Relaxed point defects in AsV3Ag4Hg4O16 (C2)

Each is one defect in a periodic cell, named by the atoms that it adds and removes. Nearby atoms may have rearranged, and its site needn't be the most stable one. Unless it was free, the lattice is the bulk crystal's, which may come from another functional.

As in place of one O atom (Ag8As3Hg8O31V6, charge +1), loosely relaxed in r2SCAN:
56
Lattice="5.4597 5.0807 6.7409 -5.4597 5.0807 -6.7409 -6.3533 5.0807 6.7541" pbc="T T T"
O -4.697 4.906 -4.136
Hg -5.666 7.281 -3.273
O -3.702 7.561 -2.734
V -2.78 6.461 -1.715
Hg -2.669 3.364 -1.621
Hg -8.748 7.845 -1.614
O -3.803 5.365 -0.887
O -6.816 7.658 -0.927
O -1.963 7.529 -0.579
Ag -5.937 5.452 0.017
As -5.88 8.845 0.017
O -1.814 10.371 0.718
O 0.808 2.707 1.05
O -1.047 4.814 1.002
O -5.084 7.569 0.981
O -6.973 9.551 1.164
Ag -3.176 4.576 1.517
Hg -3.146 7.902 1.692
Ag -9.073 9.777 1.683
O -4.091 10.349 2.226
O -5.103 4.743 2.41
O -1.168 7.896 2.384
O 1.547 5.223 2.491
O -2.151 2.182 2.848
O -8.321 7.221 3.062
Ag -0.397 5.336 3.157
Hg -6.272 7.247 3.261
V -0.247 8.914 3.442
Ag -5.914 10.382 3.453
O -4.307 7.373 3.839
O -2.215 5.408 4.058
O -8.02 10.656 4.122
O -5.2 12.75 4.342
O 0.833 7.746 4.365
O -1.22 9.78 4.501
V -3.409 6.313 4.934
Ag 2.787 4.885 5.234
Ag -3.265 9.751 5.223
As 0.652 6.141 5.298
O -4.339 5.143 5.747
O -7.038 7.96 5.694
O -2.763 7.417 6.063
O -5.259 10.101 6.067
Ag -6.166 5.448 6.765
As -6.288 9 6.826
Hg -6.343 12.504 6.756
Hg -0.727 6.931 7.178
O 1.85 7.414 7.176
O -4.425 12.605 7.509
O -2.569 10.438 7.682
V 2.565 6.294 8.312
Hg -3.585 7.988 8.441
V -3.667 11.382 8.534
O -1.592 7.764 8.974
V -0.619 8.815 10.077
O -1.638 9.769 11.002

As in place of one O atom (Ag8As3Hg8O31V6, charge +3), loosely relaxed in r2SCAN:
56
Lattice="5.4597 5.0807 6.7409 -5.4597 5.0807 -6.7409 -6.3533 5.0807 6.7541" pbc="T T T"
Ag -5.261 5.506 -6.172
O -4.562 4.604 -4.17
Hg -5.848 7.298 -3.301
O -3.917 7.644 -2.745
V -2.955 6.515 -1.809
Hg -8.776 7.976 -1.583
Hg -2.844 3.529 -1.067
O -0.892 2.708 -0.946
O -3.967 5.377 -0.944
O -6.862 7.678 -0.852
O -2.046 7.538 -0.703
As -5.809 8.927 -0.115
Ag -6.035 5.557 0.044
O -0.974 4.925 0.803
O -6.791 9.91 0.919
O -2.034 10.2 0.936
O -5.07 7.734 0.999
O 0.833 2.806 1.06
Ag -3.007 4.623 1.626
Hg -3.12 7.837 1.707
Ag -8.844 9.799 1.72
V -3.122 11.253 1.765
O -5.061 4.589 2.056
O -1.144 7.695 2.419
O -2.275 2.353 2.666
O -8.173 7.567 2.68
O 1.646 5.44 2.823
O -4.038 10.316 2.81
Ag -0.678 5.308 3.055
Hg -6.198 7.408 3.319
V -0.164 8.722 3.449
Ag -6.166 10.471 3.351
O -4.242 7.238 3.948
O -8.274 10.729 3.954
O -2.292 5.181 4.394
O 0.913 7.505 4.444
O -1.081 9.738 4.407
O -5.242 13.082 4.405
As 1.373 5.774 4.55
V -3.365 6.309 5.136
Ag -3.17 9.793 5.123
Ag 3.636 5.025 5.562
O -5.329 9.894 5.715
O -4.358 5.377 6.119
O -2.508 7.536 6.087
Hg -6.442 12.361 6.63
As -6.298 8.936 6.693
Hg -0.652 7.161 6.897
O 1.378 6.991 7.278
O -4.545 12.471 7.408
O -2.678 10.424 7.62
Hg -3.55 7.966 8.449
V -3.595 11.514 8.475
O -1.618 7.733 9.093
V -0.62 8.929 9.923
O -1.623 10.159 10.56

As in place of one O atom (Ag8As3Hg8O31V6, charge -1), loosely relaxed in r2SCAN:
56
Lattice="5.4597 5.0807 6.7409 -5.4597 5.0807 -6.7409 -6.3533 5.0807 6.7541" pbc="T T T"
O -4.695 4.848 -4.351
O -3.074 7.356 -3.078
V -2.593 6.315 -1.796
Hg -2.819 3.056 -1.615
As -6.547 6.532 -1.458
O -3.939 5.49 -1.174
O -0.83 2.705 -0.821
O -1.936 7.394 -0.541
Ag -0.147 0.31 -0.071
As -6.116 8.909 -0.062
As -0.032 3.896 0.125
Hg 0.03 7.291 0.089
Ag -5.533 5.534 0.636
O -2.133 10.322 0.679
O -1.053 4.969 0.93
O -6.983 10.057 0.913
O 0.834 2.882 1.24
O -5.155 8.003 1.156
Hg -3.122 8.141 1.55
Ag -9.032 9.877 1.603
Ag -2.995 4.723 1.84
O -2.117 2.465 2.313
O -1.192 7.865 2.351
O -4.049 10.679 2.646
O -4.99 4.873 2.673
O 1.662 5.423 2.734
O -8.153 7.433 2.955
V -0.233 8.949 3.32
Ag -6.078 10.476 3.267
Hg 0.065 2.582 3.352
Hg -6.169 7.392 3.435
Ag -0.356 5.513 3.488
O -4.177 7.414 3.917
O -2.35 5.207 4.268
O 0.673 7.887 4.334
O -1.312 9.976 4.26
O -7.88 10.193 4.354
O -5.388 12.971 4.599
Hg -3.352 12.529 4.866
V -3.392 6.291 5.049
Ag -3.424 9.567 4.964
Ag 2.496 4.642 5.06
O 0.483 4.898 5.922
O -4.498 5.44 5.98
O -5.303 9.929 6.015
O -2.489 7.417 6.078
Hg -0.484 7.101 6.647
O 1.496 7.505 7.146
O -4.371 12.552 7.511
O -2.577 10.371 7.741
Hg -3.362 8.096 8.247
V 2.386 6.427 8.251
V -3.584 11.428 8.606
O -1.336 7.816 8.94
V -0.69 8.901 10.144
O -1.866 9.851 10.902

As in place of one O atom (Ag8As3Hg8O31V6, charge +2, atomic moments summing to 0.8 μB), loosely relaxed in r2SCAN:
56
Lattice="5.4597 5.0807 6.7409 -5.4597 5.0807 -6.7409 -6.3533 5.0807 6.7541" pbc="T T T"
O -4.597 4.677 -4.254
Hg -5.755 7.216 -3.267
O -3.794 7.437 -2.748
V -2.84 6.322 -1.78
Hg -8.681 7.992 -1.58
Hg -2.734 3.051 -1.526
O -3.827 5.152 -0.989
O -6.749 7.717 -0.852
O -2.021 7.446 -0.677
Ag -5.886 5.54 -0.035
As -5.692 8.93 -0.043
Ag -0.044 0.421 0.228
O -1.128 4.921 0.706
O -6.721 9.944 0.916
O -2.042 10.257 0.923
O -5.091 7.683 1.134
O 0.795 2.921 1.161
Ag -3.285 4.533 1.298
Ag -8.827 9.871 1.683
Hg -3.127 7.812 1.752
V -3.074 11.314 1.785
O -5.15 4.755 2.29
O -1.143 7.751 2.357
O 1.743 5.451 2.557
O -2.201 2.338 2.753
O -8.144 7.548 2.793
O -3.997 10.332 2.79
Ag -1.184 5.174 2.891
Hg -6.145 7.324 3.377
V -0.166 8.784 3.374
Ag -6.071 10.47 3.365
O -8.129 10.543 4.002
As 0.966 5.632 4.13
O -4.19 7.31 4.069
O 0.848 7.466 4.304
O -1.071 9.773 4.385
O -5.172 13.03 4.453
O -2.342 5.22 4.64
Ag -3.164 9.845 5.134
V -3.361 6.407 5.309
Ag 2.9 4.704 5.451
O -7.089 7.814 5.78
O -5.284 10.019 5.858
O -2.432 7.633 6.197
O -4.384 5.59 6.369
Hg -6.382 12.441 6.64
As -6.294 9.011 6.738
Hg -0.561 7.243 6.957
O 1.455 7.193 7.359
O -4.451 12.631 7.377
O -2.525 10.57 7.532
V -3.494 11.607 8.391
Hg -3.566 8.031 8.491
O -1.646 7.814 9.174
V -0.661 8.956 10.103
O -1.624 10.073 10.939

As in place of one Ag atom (Ag7As3Hg8O32V6, charge +2), loosely relaxed in r2SCAN:
56
Lattice="5.4597 5.0807 6.7409 -5.4597 5.0807 -6.7409 -6.3533 5.0807 6.7541" pbc="T T T"
O -4.79 4.734 -4.748
Hg -5.606 7.291 -3.51
O -3.649 7.301 -2.951
Hg -8.571 7.854 -1.751
Hg -2.735 3.006 -1.66
V -2.839 6.317 -1.725
O -6.613 7.677 -1.069
O -3.919 5.432 -0.773
O -1.942 7.468 -0.726
Ag -0.33 0.488 -0.235
Ag -5.964 5.406 -0.062
As -5.863 8.919 -0.105
O -6.998 9.875 0.68
O -0.963 4.874 0.998
O -5.053 7.909 1.049
O -2.176 10.179 0.964
As -9.446 9.581 1.396
Hg -3.044 7.857 1.537
Ag -3.068 4.728 1.604
V -3.096 11.374 1.726
O -1.148 7.569 2.337
O -5.053 4.884 2.442
O 1.801 5.452 2.552
O -2.121 2.309 2.724
O -4.255 10.605 2.672
O -8.004 7.377 2.825
Ag -6.351 10.445 3.128
V -0.275 8.818 3.188
Ag -0.331 5.336 3.366
Hg -6.036 7.317 3.406
O -1.28 9.793 4.096
O 0.822 7.972 4.19
O -8.168 10.285 4.258
O -2.388 5.252 4.387
O -4.219 7.312 4.36
O -5.104 13.05 4.527
Ag 2.679 4.722 5.004
Ag -3.32 9.83 4.956
V -3.279 6.264 5.356
O 0.592 4.796 5.659
O -7.092 7.9 5.791
O -5.297 10.155 5.951
O -2.277 7.422 6.156
O -4.297 5.277 6.546
Hg -6.28 12.325 6.589
Hg -0.314 7.277 6.726
As -6.267 9.042 6.795
O 1.653 7.393 7.247
O -2.549 10.527 7.457
O -4.336 12.92 7.54
O -5.338 7.915 7.704
Hg -3.395 8.156 8.435
V -3.48 11.506 8.464
O -1.465 7.836 9.112
V -0.57 8.962 10.135
O -1.623 9.974 11.016

As in place of one Hg atom (Ag8As3Hg7O32V6, charge +1), loosely relaxed in r2SCAN:
56
Lattice="5.4597 5.0807 6.7409 -5.4597 5.0807 -6.7409 -6.3533 5.0807 6.7541" pbc="T T T"
O -4.757 4.84 -4.152
Hg -5.526 7.393 -3.539
O -3.642 7.571 -2.812
V -2.857 6.385 -1.781
Hg -2.908 2.963 -1.66
Hg -8.623 7.961 -1.682
O -0.931 2.782 -1.1
O -3.94 5.432 -0.894
O -6.728 7.672 -0.885
O -1.92 7.414 -0.685
Ag -6.063 5.369 -0.132
As -5.899 8.876 0.038
Ag -0.044 0.37 0.128
O -2.082 10.347 0.759
O -1.006 4.835 0.913
O -6.938 9.918 0.876
O -5.046 7.813 1.094
Ag -3.097 4.772 1.492
Hg -3.048 7.939 1.633
V -3.011 11.42 1.7
Ag -9.026 9.73 1.794
O -1.129 7.77 2.345
O -5.012 5.004 2.431
O -7.998 7.354 2.629
O -4.123 10.475 2.569
O -2.064 2.271 2.802
O 1.728 5.513 2.802
Ag -0.42 5.415 3.324
Ag -6.189 10.49 3.297
Hg -6.096 7.316 3.441
V -0.314 8.884 3.456
O -8.254 10.424 4.02
O -4.181 7.414 4.206
O -1.401 9.804 4.365
O -5.109 13.046 4.406
O -2.248 5.422 4.524
O 0.579 7.796 4.552
Ag -3.481 9.871 4.919
Ag 2.697 4.691 5.094
V -3.376 6.36 5.345
O -5.512 10.039 5.695
O 0.56 4.788 5.838
O -4.391 5.296 6.15
O -2.513 7.489 6.555
Hg -0.326 6.958 6.678
As -6.38 8.947 6.672
Hg -6.324 12.299 6.694
O 1.623 7.507 7.427
O -4.35 12.302 7.362
O -5.397 7.884 7.533
O -2.68 9.903 7.714
As -3.041 8.156 8.199
V -3.546 11.305 8.524
O -1.352 7.874 8.852
V -0.514 8.987 10.025
O -1.698 9.869 10.826
